Relaxed crystal structures

In4Se2S (Pnnm), relaxed in r2SCAN+rVV10:
{"group": "Pnnm", "cell": {"a": 15.252, "b": 12.302, "c": 4.025}, "sites": [["In", "4g", 0.7113, 0.3373, 0], ["In", "4g", 0.8175, 0.5213, 0], ["In", "4g", 0.9715, 0.6424, 0], ["In", "4g", 0.426, 0.3925, 0], ["Se", "4g", 0.9046, 0.8472, 0], ["Se", "4g", 0.7689, 0.1355, 0], ["S", "4g", 0.4284, 0.1611, 0]]}

In2Te3S2 (C2/m), relaxed in r2SCAN+rVV10:
{"group": "C2/m", "cell": {"a": 15.659, "b": 4.109, "c": 9.203, "beta": 134.18}, "sites": [["Te", "2a", 0, 0, 0], ["Te", "4i", 0.5985, 0, 0.3257], ["In", "4i", 0.3737, 0, 0.1701], ["S", "4i", 0.8, 0, 0.2174]]}

In2Te4S (P-1), relaxed in r2SCAN+rVV10:
{"group": "P-1", "cell": {"a": 8.493, "b": 8.401, "c": 7.065, "alpha": 72.79, "beta": 78.2, "gamma": 75.66}, "sites": [["Te", "1a", 0, 0, 0], ["Te", "1c", 0, 0.5, 0], ["Te", "2i", 0.8829, 0.704, 0.3109], ["Te", "2i", 0.8911, 0.197, 0.3146], ["Te", "2i", 0.6292, 0.4095, 0.739], ["S", "2i", 0.5905, 0.9063, 0.7817], ["In", "2i", 0.5911, 0.8172, 0.1627], ["In", "2i", 0.5969, 0.3015, 0.1691]]}

In4Te2S (P2/m), relaxed in r2SCAN+rVV10:
{"group": "P2/m", "cell": {"a": 15.624, "b": 4.265, "c": 12.614, "beta": 91.56}, "sites": [["In", "2m", 0.7058, 0, 0.3348], ["In", "2m", 0.8065, 0, 0.5236], ["In", "2m", 0.9586, 0, 0.6437], ["In", "2m", 0.4369, 0, 0.3939], ["Te", "2m", 0.9137, 0, 0.8648], ["S", "2m", 0.7638, 0, 0.1482], ["Te", "2m", 0.4265, 0, 0.1477], ["In", "2n", 0.7904, 0.5, 0.8538], ["In", "2n", 0.6943, 0.5, 0.0392], ["In", "2n", 0.544, 0.5, 0.1477], ["In", "2n", 0.092, 0.5, 0.8857], ["S", "2n", 0.6063, 0.5, 0.3398], ["Te", "2n", 0.7183, 0.5, 0.6436], ["Te", "2n", 0.0786, 0.5, 0.6413]]}

In4Te2S (R-3m), relaxed in r2SCAN+rVV10:
{"group": "R-3m", "cell": {"a": 4.227, "c": 37.468}, "sites": [["S", "3a", 0, 0, 0], ["In", "6c", 0, 0, 0.1403], ["In", "6c", 0, 0, 0.2935], ["Te", "6c", 0, 0, 0.4266]]}

In4Te2S (P21212), relaxed in r2SCAN+rVV10:
{"group": "P2_12_12", "cell": {"a": 15.686, "b": 12.575, "c": 8.467}, "sites": [["In", "4c", 0.7077, 0.3385, 0.8891], ["In", "4c", 0.7098, 0.3501, 0.3585], ["In", "4c", 0.802, 0.5288, 0.8908], ["In", "4c", 0.8068, 0.5383, 0.3591], ["In", "4c", 0.9523, 0.6413, 0.8726], ["In", "4c", 0.9612, 0.6458, 0.3769], ["In", "4c", 0.4278, 0.3963, 0.9114], ["In", "4c", 0.4259, 0.3925, 0.3393], ["S", "4c", 0.8956, 0.8358, 0.8746], ["Te", "4c", 0.9089, 0.8658, 0.3766], ["S", "4c", 0.7649, 0.149, 0.8752], ["Te", "4c", 0.785, 0.1438, 0.3753], ["Te", "4c", 0.426, 0.1497, 0.8818], ["Te", "4c", 0.4235, 0.1459, 0.3685]]}
